Relaxed structures from a DFT study of Ag at the (11-21)[1-100] symmetric tilt grain boundary in hcp Ru

They can include metastable forms and reference structures, such as a clean host or a free molecule. Learned potentials proposed many of the starting structures, and made any amorphous part.

A periodic cell (AgRu159), relaxed in r2SCAN with the first 28 atoms held:
160
Lattice="9.3673 0 0 -4.6836 8.9433 0 0 0 25.8807" pbc="T T T"
Ru 2.342 2.517 0
Ru 7.025 2.517 0
Ru 0 6.989 0
Ru 4.684 6.989 0
Ru 1.033 0.376 0.723
Ru 5.717 0.376 0.723
Ru -1.309 4.848 0.723
Ru 3.375 4.848 0.723
Ru 0.158 2.822 1.337
Ru 4.842 2.822 1.337
Ru -2.184 7.294 1.337
Ru 2.5 7.294 1.337
Ru 3.35 0.806 1.944
Ru 8.034 0.806 1.944
Ru 1.008 5.278 1.944
Ru 5.692 5.278 1.944
Ru 1.333 0.806 23.937
Ru 6.017 0.806 23.937
Ru -1.008 5.278 23.937
Ru 3.675 5.278 23.937
Ru -0.158 2.822 24.543
Ru 4.526 2.822 24.543
Ru -2.5 7.294 24.543
Ru 2.184 7.294 24.543
Ru 3.65 0.376 25.157
Ru 8.334 0.376 25.157
Ru 1.309 4.848 25.157
Ru 5.992 4.848 25.157
Ru 2.498 3.229 2.604
Ru 7.181 3.229 2.605
Ru 0.157 7.702 2.607
Ru 4.84 7.702 2.606
Ru 0.973 1.202 3.248
Ru 5.655 1.205 3.246
Ru -1.369 5.675 3.245
Ru 3.313 5.677 3.245
Ru 0.19 3.658 3.883
Ru 4.872 3.659 3.884
Ru -2.153 8.13 3.88
Ru 2.531 8.13 3.885
Ru 3.308 1.628 4.536
Ru 7.995 1.629 4.535
Ru 0.967 6.1 4.537
Ru 5.652 6.101 4.536
Ru 2.528 4.073 5.186
Ru 7.213 4.072 5.186
Ru 0.187 8.543 5.184
Ru 4.87 8.545 5.184
Ru 0.971 2.044 5.828
Ru 5.657 2.039 5.827
Ru -1.372 6.517 5.83
Ru 3.314 6.516 5.83
Ru 2.527 0.015 6.481
Ru 7.21 0.014 6.462
Ru 0.186 4.478 6.469
Ru 4.868 4.481 6.462
Ru 7.998 2.449 7.107
Ru 3.319 2.454 7.099
Ru 0.974 6.914 7.1
Ru 5.654 6.92 7.099
Ru 0.189 0.42 7.748
Ru 4.871 0.418 7.741
Ru -2.151 4.885 7.749
Ru 2.531 4.891 7.744
Ru 0.975 2.856 8.404
Ru 5.655 2.87 8.388
Ru -1.373 7.326 8.395
Ru 3.306 7.33 8.403
Ru 2.537 0.824 9.012
Ru 0.186 5.304 9.042
Ru 4.879 5.317 9.042
Ru 7.204 0.832 9.069
Ru -1.358 3.288 9.695
Ru 3.335 3.325 9.677
Ru 0.971 7.748 9.685
Ru -3.706 7.761 9.681
Ru 0.134 1.245 10.315
Ru 4.878 1.243 10.29
Ru -2.19 5.728 10.329
Ru 2.503 5.719 10.345
Ru 0.976 3.731 10.962
Ru 5.686 3.672 10.979
Ru -1.34 8.108 11.012
Ru 3.338 8.141 11.001
Ag 2.482 1.659 11.635
Ru 7.18 1.666 11.592
Ru 0.154 6.134 11.601
Ru 4.845 6.148 11.587
Ru -1.293 4.103 12.236
Ru -3.692 8.527 12.223
Ru 1.025 8.572 12.207
Ru 3.45 4.157 12.262
Ru 4.739 1.949 12.944
Ru -2.344 6.427 12.95
Ru -0.103 1.933 13.013
Ru 2.299 6.434 12.967
Ru 1.302 4.056 13.63
Ru 5.989 4.087 13.655
Ru 3.644 8.535 13.686
Ru -1.033 8.559 13.682
Ru 2.15 1.616 14.316
Ru 6.877 1.633 14.269
Ru -0.149 6.097 14.273
Ru 4.513 6.082 14.271
Ru 3.667 3.635 14.888
Ru -1.002 3.653 14.909
Ru -3.358 8.108 14.891
Ru 1.323 8.123 14.896
Ru 2.174 5.691 15.54
Ru -0.165 1.218 15.568
Ru 4.511 1.226 15.564
Ru -2.509 5.698 15.554
Ru 6.049 3.25 16.185
Ru 1.361 3.259 16.196
Ru -0.978 7.722 16.191
Ru 3.704 7.715 16.196
Ru 2.148 0.804 16.826
Ru 6.829 0.804 16.837
Ru -0.194 5.273 16.836
Ru 4.49 5.266 16.826
Ru -0.975 2.833 17.488
Ru 3.712 2.835 17.488
Ru -3.316 7.305 17.485
Ru 1.371 7.303 17.481
Ru -0.192 0.39 18.138
Ru 4.493 0.39 18.133
Ru -2.533 4.865 18.133
Ru 2.153 4.864 18.135
Ru 1.368 2.424 18.776
Ru 6.05 2.426 18.777
Ru -0.975 6.898 18.779
Ru 3.71 6.895 18.778
Ru -0.186 4.46 19.414
Ru 4.498 4.458 19.413
Ru -2.528 8.93 19.419
Ru 2.155 8.93 19.413
Ru -3.316 6.495 20.05
Ru -0.974 2.025 20.052
Ru 3.709 2.023 20.05
Ru 1.367 6.496 20.05
Ru 2.154 4.056 20.694
Ru 6.838 4.056 20.694
Ru -0.188 8.528 20.695
Ru 4.495 8.526 20.695
Ru 1.371 1.616 21.345
Ru 6.056 1.615 21.344
Ru -0.969 6.088 21.344
Ru 3.714 6.087 21.345
Ru -0.191 3.647 21.996
Ru 4.493 3.647 21.996
Ru -2.532 8.119 21.996
Ru 2.151 8.118 21.997
Ru 3.71 1.197 22.634
Ru 8.393 1.196 22.634
Ru 1.368 5.667 22.634
Ru 6.051 5.667 22.634
Ru 2.184 3.224 23.274
Ru 6.868 3.224 23.275
Ru -0.157 7.695 23.275
Ru 4.526 7.695 23.276

A periodic cell (AgRu159), relaxed in r2SCAN with the first 28 atoms held:
160
Lattice="9.3673 0 0 -4.6836 8.9433 0 0 0 25.8807" pbc="T T T"
Ru 2.342 2.517 0
Ru 7.025 2.517 0
Ru 0 6.989 0
Ru 4.684 6.989 0
Ru 1.033 0.376 0.723
Ru 5.717 0.376 0.723
Ru -1.309 4.848 0.723
Ru 3.375 4.848 0.723
Ru 0.158 2.822 1.337
Ru 4.842 2.822 1.337
Ru -2.184 7.294 1.337
Ru 2.5 7.294 1.337
Ru 3.35 0.806 1.944
Ru 8.034 0.806 1.944
Ru 1.008 5.278 1.944
Ru 5.692 5.278 1.944
Ru 1.333 0.806 23.937
Ru 6.017 0.806 23.937
Ru -1.008 5.278 23.937
Ru 3.675 5.278 23.937
Ru -0.158 2.822 24.543
Ru 4.526 2.822 24.543
Ru -2.5 7.294 24.543
Ru 2.184 7.294 24.543
Ru 3.65 0.376 25.157
Ru 8.334 0.376 25.157
Ru 1.309 4.848 25.157
Ru 5.992 4.848 25.157
Ru 2.496 3.224 2.605
Ru 7.179 3.225 2.605
Ru 0.154 7.696 2.605
Ru 4.838 7.696 2.606
Ru 0.971 1.196 3.247
Ru 5.654 1.196 3.248
Ru -1.371 5.667 3.246
Ru 3.313 5.667 3.246
Ru 0.187 3.646 3.885
Ru 4.871 3.65 3.883
Ru -2.154 8.12 3.882
Ru 2.528 8.119 3.883
Ru 3.308 1.615 4.538
Ru 7.992 1.615 4.53
Ru 0.966 6.087 4.535
Ru 5.651 6.088 4.536
Ru 2.525 4.057 5.185
Ru 7.212 4.054 5.186
Ru 0.185 8.527 5.186
Ru 4.866 8.529 5.185
Ru 0.969 2.025 5.827
Ru 5.652 2.024 5.827
Ru -1.373 6.496 5.83
Ru 3.31 6.496 5.83
Ru 0.183 4.463 6.462
Ru 4.863 4.458 6.463
Ru -2.162 8.936 6.467
Ru 2.525 8.939 6.467
Ru 3.31 2.429 7.101
Ru 7.994 2.432 7.122
Ru 0.969 6.895 7.104
Ru 5.653 6.895 7.099
Ru 0.187 0.391 7.742
Ru 4.866 0.388 7.743
Ru -2.159 4.872 7.748
Ru 2.528 4.865 7.753
Ru 0.965 2.834 8.393
Ru 5.653 2.832 8.389
Ru -1.376 7.309 8.395
Ru 3.308 7.304 8.397
Ru 7.211 0.796 9.049
Ru 0.185 5.271 9.048
Ru 4.871 5.28 9.039
Ru 2.531 0.801 9.057
Ru -1.373 3.24 9.655
Ru 3.329 3.25 9.716
Ru -3.715 7.73 9.681
Ru 0.978 7.723 9.676
Ru 0.163 1.227 10.318
Ru 4.848 1.21 10.314
Ru -2.199 5.728 10.317
Ru 2.498 5.703 10.332
Ru 5.647 3.614 10.947
Ru 1.042 3.641 10.957
Ru -1.341 8.105 11.011
Ru 3.352 8.118 10.993
Ru 2.493 1.614 11.634
Ru 0.203 6.143 11.557
Ru 4.859 6.082 11.585
Ru 7.186 1.594 11.65
Ru 3.373 4.08 12.227
Ru -3.659 8.546 12.207
Ru 1.035 8.549 12.218
Ag -1.265 4.082 12.272
Ru 0.078 1.897 12.9
Ru 4.723 1.94 12.898
Ru 2.318 6.418 12.969
Ru -2.409 6.46 12.996
Ru 5.891 4.108 13.639
Ru 1.328 4.081 13.684
Ru -1.035 8.589 13.66
Ru 3.626 8.581 13.653
Ru 2.178 1.661 14.319
Ru 6.862 1.689 14.308
Ru -0.147 6.132 14.251
Ru 4.527 6.153 14.28
Ru -0.991 3.682 14.945
Ru 3.672 3.687 14.881
Ru -3.349 8.14 14.896
Ru 1.329 8.15 14.89
Ru -0.154 1.248 15.55
Ru -2.503 5.725 15.548
Ru 4.535 1.256 15.55
Ru 2.171 5.731 15.562
Ru 1.357 3.282 16.209
Ru 6.048 3.289 16.201
Ru -0.973 7.759 16.182
Ru 3.707 7.76 16.191
Ru 2.152 0.828 16.839
Ru 6.835 0.832 16.832
Ru -0.188 5.316 16.84
Ru 4.491 5.302 16.827
Ru -0.968 2.868 17.474
Ru 3.718 2.864 17.486
Ru -3.31 7.326 17.48
Ru 1.373 7.33 17.486
Ru -0.187 0.419 18.132
Ru 4.497 0.417 18.131
Ru -2.531 4.889 18.139
Ru 2.157 4.888 18.139
Ru 1.372 2.447 18.781
Ru 6.055 2.446 18.776
Ru -0.972 6.922 18.78
Ru 3.714 6.921 18.779
Ru 2.158 0.006 19.416
Ru 6.843 0.008 19.417
Ru -0.185 4.478 19.415
Ru 4.501 4.479 19.415
Ru 3.712 2.041 20.05
Ru -0.972 2.04 20.056
Ru -3.315 6.513 20.051
Ru 1.369 6.515 20.051
Ru 2.155 4.072 20.696
Ru 6.84 4.071 20.694
Ru -0.186 8.544 20.696
Ru 4.498 8.543 20.695
Ru 1.374 1.628 21.344
Ru 6.057 1.629 21.345
Ru -0.968 6.101 21.345
Ru 3.716 6.1 21.344
Ru -0.189 3.657 21.998
Ru 4.494 3.656 21.996
Ru -2.532 8.129 21.996
Ru 2.152 8.13 21.996
Ru 3.711 1.204 22.635
Ru 8.395 1.204 22.634
Ru 1.37 5.675 22.635
Ru 6.053 5.675 22.634
Ru 2.184 3.229 23.275
Ru 6.868 3.229 23.275
Ru -0.158 7.7 23.276
Ru 4.526 7.699 23.276

A periodic cell (AgRu159), relaxed in r2SCAN with the first 28 atoms held:
160
Lattice="9.3673 0 0 -4.6836 8.9433 0 0 0 25.8807" pbc="T T T"
Ru 2.342 2.517 0
Ru 7.025 2.517 0
Ru 0 6.989 0
Ru 4.684 6.989 0
Ru 1.033 0.376 0.723
Ru 5.717 0.376 0.723
Ru -1.309 4.848 0.723
Ru 3.375 4.848 0.723
Ru 0.158 2.822 1.337
Ru 4.842 2.822 1.337
Ru -2.184 7.294 1.337
Ru 2.5 7.294 1.337
Ru 3.35 0.806 1.944
Ru 8.034 0.806 1.944
Ru 1.008 5.278 1.944
Ru 5.692 5.278 1.944
Ru 1.333 0.806 23.937
Ru 6.017 0.806 23.937
Ru -1.008 5.278 23.937
Ru 3.675 5.278 23.937
Ru -0.158 2.822 24.543
Ru 4.526 2.822 24.543
Ru -2.5 7.294 24.543
Ru 2.184 7.294 24.543
Ru 3.65 0.376 25.157
Ru 8.334 0.376 25.157
Ru 1.309 4.848 25.157
Ru 5.992 4.848 25.157
Ru 2.498 3.227 2.605
Ru 7.181 3.227 2.605
Ru 0.156 7.699 2.605
Ru 4.839 7.698 2.606
Ru 0.973 1.2 3.245
Ru 5.656 1.199 3.246
Ru -1.369 5.671 3.246
Ru 3.313 5.671 3.246
Ru 0.19 3.653 3.882
Ru 4.873 3.653 3.883
Ru -2.152 8.124 3.885
Ru 2.532 8.125 3.884
Ru 3.311 1.623 4.535
Ru 7.995 1.621 4.537
Ru 0.969 6.094 4.535
Ru 5.653 6.093 4.535
Ru 2.529 4.064 5.186
Ru 7.213 4.064 5.185
Ru 0.187 8.535 5.187
Ru 4.871 8.534 5.18
Ru 0.971 2.031 5.827
Ru 5.657 2.033 5.829
Ru -1.37 6.504 5.83
Ru 3.315 6.505 5.829
Ru 2.528 -0.001 6.463
Ru 7.212 0 6.466
Ru 0.185 4.473 6.465
Ru 4.869 4.47 6.465
Ru 3.317 2.432 7.1
Ru 7.998 2.438 7.1
Ru 0.976 6.91 7.102
Ru 5.657 6.911 7.101
Ru 4.876 0.407 7.746
Ru -2.153 4.875 7.749
Ru 2.532 4.875 7.742
Ru 0.194 0.411 7.76
Ru 5.655 2.845 8.4
Ru 0.973 2.857 8.389
Ru -1.368 7.315 8.393
Ru 3.314 7.316 8.395
Ru 2.532 0.812 9.043
Ru 7.223 0.817 9.045
Ru 0.192 5.296 9.047
Ru 4.878 5.289 9.045
Ru -1.362 3.269 9.69
Ru 3.318 3.27 9.681
Ru -3.704 7.731 9.69
Ru 0.982 7.741 9.694
Ru 0.172 1.234 10.282
Ru 4.84 1.24 10.349
Ru -2.18 5.708 10.323
Ru 2.5 5.717 10.322
Ru 1.027 3.684 10.972
Ru 5.69 3.673 10.986
Ru -1.323 8.117 10.981
Ru 3.352 8.143 10.985
Ru 2.544 1.613 11.573
Ru 7.133 1.652 11.579
Ru 0.186 6.104 11.614
Ru 4.833 6.109 11.598
Ru -1.338 4.126 12.2
Ru 3.363 4.083 12.202
Ru -3.639 8.533 12.236
Ru 1.055 8.559 12.247
Ag -0.001 1.946 12.94
Ru 4.682 1.958 12.94
Ru 2.375 6.423 12.923
Ru -2.374 6.423 12.953
Ru 3.635 8.533 13.644
Ru -1.058 8.559 13.633
Ru 1.333 4.128 13.679
Ru 5.999 4.085 13.678
Ru 6.819 1.613 14.307
Ru 2.232 1.652 14.3
Ru -0.191 6.105 14.269
Ru 4.53 6.111 14.284
Ru -1.03 3.684 14.908
Ru 3.675 3.674 14.894
Ru -3.355 8.144 14.896
Ru 1.321 8.118 14.9
Ru 4.525 1.24 15.531
Ru -0.174 1.234 15.599
Ru -2.502 5.717 15.558
Ru 2.179 5.708 15.558
Ru 1.359 3.27 16.19
Ru 6.047 3.271 16.199
Ru -0.984 7.742 16.188
Ru 3.701 7.733 16.191
Ru 2.141 0.817 16.835
Ru 6.833 0.812 16.836
Ru -0.195 5.295 16.833
Ru 4.487 5.288 16.835
Ru 3.71 2.845 17.48
Ru -0.976 2.857 17.491
Ru -3.316 7.317 17.485
Ru 1.365 7.316 17.487
Ru -0.195 0.411 18.121
Ru 4.489 0.407 18.135
Ru -2.534 4.875 18.139
Ru 2.152 4.875 18.13
Ru 1.368 2.439 18.78
Ru 6.048 2.433 18.78
Ru -0.978 6.911 18.778
Ru 3.708 6.913 18.78
Ru -0.187 4.471 19.416
Ru 4.496 4.469 19.415
Ru -2.53 8.942 19.414
Ru 2.154 8.941 19.417
Ru 1.367 6.505 20.05
Ru -0.974 2.032 20.052
Ru 3.707 2.034 20.051
Ru -3.318 6.507 20.051
Ru 2.152 4.064 20.696
Ru 6.836 4.065 20.695
Ru -0.189 8.536 20.694
Ru 4.494 8.534 20.701
Ru 1.371 1.621 21.343
Ru 6.055 1.623 21.345
Ru -0.971 6.095 21.345
Ru 3.713 6.093 21.344
Ru -0.191 3.652 21.997
Ru 4.493 3.652 21.996
Ru -2.533 8.125 21.996
Ru 2.15 8.124 21.994
Ru 3.71 1.2 22.634
Ru 8.392 1.201 22.635
Ru 1.368 5.672 22.635
Ru 6.052 5.672 22.634
Ru 2.184 3.226 23.275
Ru 6.867 3.227 23.275
Ru -0.158 7.698 23.275
Ru 4.526 7.697 23.274

A periodic cell (AgRu159), relaxed in r2SCAN with the first 28 atoms held:
160
Lattice="9.3673 0 0 -4.6836 8.9433 0 0 0 25.8807" pbc="T T T"
Ru 2.342 2.517 0
Ru 7.025 2.517 0
Ru 0 6.989 0
Ru 4.684 6.989 0
Ru 1.033 0.376 0.723
Ru 5.717 0.376 0.723
Ru -1.309 4.848 0.723
Ru 3.375 4.848 0.723
Ru 0.158 2.822 1.337
Ru 4.842 2.822 1.337
Ru -2.184 7.294 1.337
Ru 2.5 7.294 1.337
Ru 3.35 0.806 1.944
Ru 8.034 0.806 1.944
Ru 1.008 5.278 1.944
Ru 5.692 5.278 1.944
Ru 1.333 0.806 23.937
Ru 6.017 0.806 23.937
Ru -1.008 5.278 23.937
Ru 3.675 5.278 23.937
Ru -0.158 2.822 24.543
Ru 4.526 2.822 24.543
Ru -2.5 7.294 24.543
Ru 2.184 7.294 24.543
Ru 3.65 0.376 25.157
Ru 8.334 0.376 25.157
Ru 1.309 4.848 25.157
Ru 5.992 4.848 25.157
Ru 2.498 3.232 2.606
Ru 7.182 3.234 2.604
Ru 0.156 7.706 2.604
Ru 4.839 7.704 2.604
Ru 0.971 1.209 3.243
Ru 5.654 1.208 3.248
Ru -1.37 5.682 3.247
Ru 3.312 5.68 3.247
Ru 0.19 3.663 3.883
Ru 4.872 3.666 3.883
Ru -2.154 8.138 3.884
Ru 2.532 8.137 3.886
Ru 3.309 1.64 4.535
Ru 7.991 1.638 4.535
Ru 0.968 6.109 4.534
Ru 5.65 6.109 4.534
Ru 2.529 4.085 5.187
Ru 7.21 4.08 5.184
Ru 0.186 8.556 5.185
Ru 4.871 8.556 5.184
Ru 0.97 2.057 5.842
Ru 5.655 2.056 5.827
Ru -1.371 6.525 5.827
Ru 3.311 6.522 5.835
Ru 2.526 0.026 6.463
Ru 7.208 0.018 6.464
Ru 0.181 4.501 6.459
Ru 4.866 4.495 6.466
Ru 3.313 2.466 7.105
Ru 7.999 2.466 7.099
Ru 0.972 6.936 7.095
Ru 5.653 6.93 7.102
Ru 0.188 0.43 7.746
Ru 4.875 0.432 7.749
Ru -2.157 4.914 7.738
Ru 2.526 4.9 7.759
Ru 0.966 2.871 8.365
Ru 5.66 2.877 8.416
Ru 3.313 7.348 8.399
Ru -1.378 7.361 8.394
Ru 7.221 0.845 9.049
Ru 0.183 5.365 9.026
Ru 2.534 0.854 9.052
Ru 4.876 5.328 9.052
Ru -1.386 3.302 9.652
Ru 3.355 3.299 9.684
Ru -3.698 7.781 9.676
Ru 0.978 7.774 9.691
Ru 0.153 1.225 10.331
Ru 4.846 1.267 10.335
Ru -2.183 5.749 10.33
Ru 2.52 5.791 10.327
Ag 1.012 3.688 11.013
Ru 5.698 3.699 10.986
Ru -1.338 8.174 10.991
Ru 3.349 8.166 11.003
Ru 2.566 1.629 11.605
Ru 7.22 1.687 11.567
Ru 0.122 6.209 11.589
Ru 4.864 6.177 11.577
Ru -3.639 8.613 12.24
Ru 1.065 8.612 12.236
Ru -1.308 4.121 12.264
Ru 3.525 4.155 12.319
Ru -0.087 1.933 13.029
Ru 4.647 1.938 12.993
Ru -2.379 6.436 12.963
Ru 2.283 6.412 12.96
Ru 5.967 4.063 13.633
Ru 1.354 4.03 13.686
Ru -1.022 8.526 13.672
Ru 3.639 8.514 13.672
Ru 2.18 1.585 14.265
Ru 6.877 1.607 14.262
Ru -0.149 6.056 14.252
Ru 4.51 6.068 14.272
Ru -0.992 3.628 14.912
Ru 3.673 3.616 14.917
Ru -3.357 8.093 14.896
Ru 1.325 8.097 14.892
Ru -2.513 5.673 15.54
Ru -0.17 1.198 15.561
Ru 4.516 1.199 15.568
Ru 2.172 5.675 15.553
Ru 1.364 3.23 16.185
Ru 6.055 3.231 16.19
Ru -0.976 7.692 16.183
Ru 3.708 7.696 16.196
Ru 2.151 0.782 16.835
Ru 6.833 0.781 16.832
Ru 4.494 5.25 16.835
Ru -0.194 5.257 16.837
Ru -0.97 2.814 17.487
Ru 3.716 2.812 17.495
Ru -3.312 7.287 17.483
Ru 1.37 7.287 17.485
Ru -0.187 0.373 18.138
Ru 4.495 0.372 18.135
Ru -2.529 4.848 18.133
Ru 2.154 4.846 18.133
Ru 1.369 2.41 18.78
Ru 6.053 2.41 18.774
Ru -0.975 6.881 18.779
Ru 3.711 6.881 18.778
Ru -0.184 4.445 19.413
Ru 4.499 4.446 19.415
Ru -2.526 8.916 19.413
Ru 2.157 8.918 19.413
Ru -3.315 6.484 20.05
Ru -0.973 2.012 20.051
Ru 3.711 2.011 20.051
Ru 1.369 6.484 20.05
Ru 2.155 4.045 20.696
Ru 6.838 4.045 20.694
Ru -0.187 8.517 20.696
Ru 4.496 8.517 20.697
Ru 1.373 1.606 21.346
Ru 6.057 1.607 21.345
Ru -0.969 6.078 21.344
Ru 3.715 6.078 21.345
Ru -0.189 3.64 21.996
Ru 4.495 3.64 21.997
Ru -2.531 8.111 21.997
Ru 2.152 8.111 21.997
Ru 3.71 1.19 22.634
Ru 8.393 1.191 22.634
Ru 1.368 5.662 22.634
Ru 6.052 5.662 22.634
Ru 2.185 3.22 23.275
Ru 6.869 3.22 23.274
Ru -0.157 7.691 23.274
Ru 4.527 7.692 23.274

A periodic cell (AgRu159), relaxed in r2SCAN with the first 28 atoms held:
160
Lattice="9.3673 0 0 -4.6836 8.9433 0 0 0 25.8807" pbc="T T T"
Ru 2.342 2.517 0
Ru 7.025 2.517 0
Ru 0 6.989 0
Ru 4.684 6.989 0
Ru 1.033 0.376 0.723
Ru 5.717 0.376 0.723
Ru -1.309 4.848 0.723
Ru 3.375 4.848 0.723
Ru 0.158 2.822 1.337
Ru 4.842 2.822 1.337
Ru -2.184 7.294 1.337
Ru 2.5 7.294 1.337
Ru 3.35 0.806 1.944
Ru 8.034 0.806 1.944
Ru 1.008 5.278 1.944
Ru 5.692 5.278 1.944
Ru 1.333 0.806 23.937
Ru 6.017 0.806 23.937
Ru -1.008 5.278 23.937
Ru 3.675 5.278 23.937
Ru -0.158 2.822 24.543
Ru 4.526 2.822 24.543
Ru -2.5 7.294 24.543
Ru 2.184 7.294 24.543
Ru 3.65 0.376 25.157
Ru 8.334 0.376 25.157
Ru 1.309 4.848 25.157
Ru 5.992 4.848 25.157
Ru 2.497 3.229 2.606
Ru 7.182 3.229 2.605
Ru 0.156 7.699 2.606
Ru 4.839 7.699 2.602
Ru 0.971 1.2 3.246
Ru 5.657 1.202 3.245
Ru -1.37 5.674 3.247
Ru 3.315 5.673 3.247
Ru 0.189 3.655 3.883
Ru 4.873 3.656 3.882
Ru -2.152 8.127 3.884
Ru 2.533 8.129 3.883
Ru 3.311 1.622 4.534
Ru 7.993 1.627 4.535
Ru 0.969 6.099 4.534
Ru 5.651 6.099 4.535
Ru 2.529 4.067 5.184
Ru 7.214 4.066 5.187
Ru 0.186 8.543 5.185
Ru 4.872 8.542 5.201
Ru 0.972 2.042 5.827
Ru 5.657 2.039 5.83
Ru -1.369 6.503 5.83
Ru 3.313 6.511 5.83
Ru 2.525 0.007 6.463
Ru 7.21 0.008 6.463
Ru 0.183 4.479 6.459
Ru 4.869 4.471 6.468
Ru 3.317 2.446 7.098
Ru 7.999 2.435 7.111
Ru 0.974 6.914 7.106
Ru 5.657 6.911 7.105
Ru 0.189 0.401 7.722
Ru -2.158 4.885 7.741
Ru 2.537 4.892 7.742
Ru 4.872 0.407 7.765
Ru 0.983 2.899 8.367
Ru 5.649 2.858 8.397
Ru -1.368 7.317 8.395
Ru 3.313 7.323 8.403
Ru 2.559 0.814 9.023
Ru 7.185 0.819 9.038
Ru 4.868 5.292 9.046
Ru 0.197 5.288 9.058
Ru -1.388 3.33 9.674
Ru 3.303 3.271 9.69
Ru -3.7 7.696 9.704
Ru 0.979 7.739 9.698
Ru 4.832 1.246 10.332
Ag 0.165 1.255 10.345
Ru -2.184 5.719 10.329
Ru 2.51 5.715 10.333
Ru 1.038 3.728 11.005
Ru 5.684 3.677 10.985
Ru -1.342 8.13 10.984
Ru 3.326 8.079 11.021
Ru 2.551 1.625 11.63
Ru 7.114 1.674 11.628
Ru 0.154 6.134 11.613
Ru 4.856 6.126 11.621
Ru -1.303 4.102 12.213
Ru 3.382 4.093 12.224
Ru 1.046 8.56 12.235
Ru -3.604 8.56 12.291
Ru 4.739 1.956 12.896
Ru -2.321 6.42 12.945
Ru 2.341 6.418 12.944
Ru -0.106 1.948 13.02
Ru 1.291 4.077 13.648
Ru 5.992 4.096 13.665
Ru 3.626 8.54 13.671
Ru -1.048 8.578 13.652
Ru 2.134 1.63 14.281
Ru 6.871 1.638 14.3
Ru -0.163 6.112 14.287
Ru 4.515 6.104 14.292
Ru 3.667 3.643 14.876
Ru -1.012 3.658 14.907
Ru -3.354 8.118 14.894
Ru 1.325 8.129 14.898
Ru 2.183 5.698 15.543
Ru -0.157 1.236 15.553
Ru 4.509 1.235 15.556
Ru -2.5 5.705 15.562
Ru 1.365 3.265 16.197
Ru 6.042 3.26 16.19
Ru -0.981 7.735 16.193
Ru 3.702 7.732 16.2
Ru 2.144 0.805 16.828
Ru 6.82 0.809 16.837
Ru -0.193 5.284 16.837
Ru 4.487 5.279 16.831
Ru -0.973 2.838 17.484
Ru 3.709 2.842 17.486
Ru -3.318 7.31 17.489
Ru 1.37 7.31 17.483
Ru -0.193 0.397 18.142
Ru 4.492 0.399 18.129
Ru -2.533 4.869 18.134
Ru 2.153 4.869 18.135
Ru 1.366 2.431 18.776
Ru 6.05 2.432 18.779
Ru -0.976 6.904 18.779
Ru 3.708 6.901 18.779
Ru -0.187 4.465 19.415
Ru 4.498 4.464 19.415
Ru -2.53 8.936 19.415
Ru 2.155 8.935 19.413
Ru 3.709 2.028 20.049
Ru -0.976 2.029 20.052
Ru -3.317 6.5 20.052
Ru 1.366 6.501 20.051
Ru 2.153 4.06 20.694
Ru 6.837 4.06 20.695
Ru -0.189 8.532 20.696
Ru 4.494 8.531 20.696
Ru 1.372 1.62 21.344
Ru 6.056 1.619 21.344
Ru -0.97 6.091 21.345
Ru 3.714 6.09 21.345
Ru 4.492 3.65 21.996
Ru -0.191 3.65 21.997
Ru -2.532 8.122 21.996
Ru 2.151 8.121 21.997
Ru 3.71 1.199 22.634
Ru 8.393 1.198 22.635
Ru 1.368 5.669 22.634
Ru 6.052 5.67 22.634
Ru 2.184 3.224 23.274
Ru 6.867 3.225 23.275
Ru -0.158 7.696 23.275
Ru 4.525 7.697 23.275
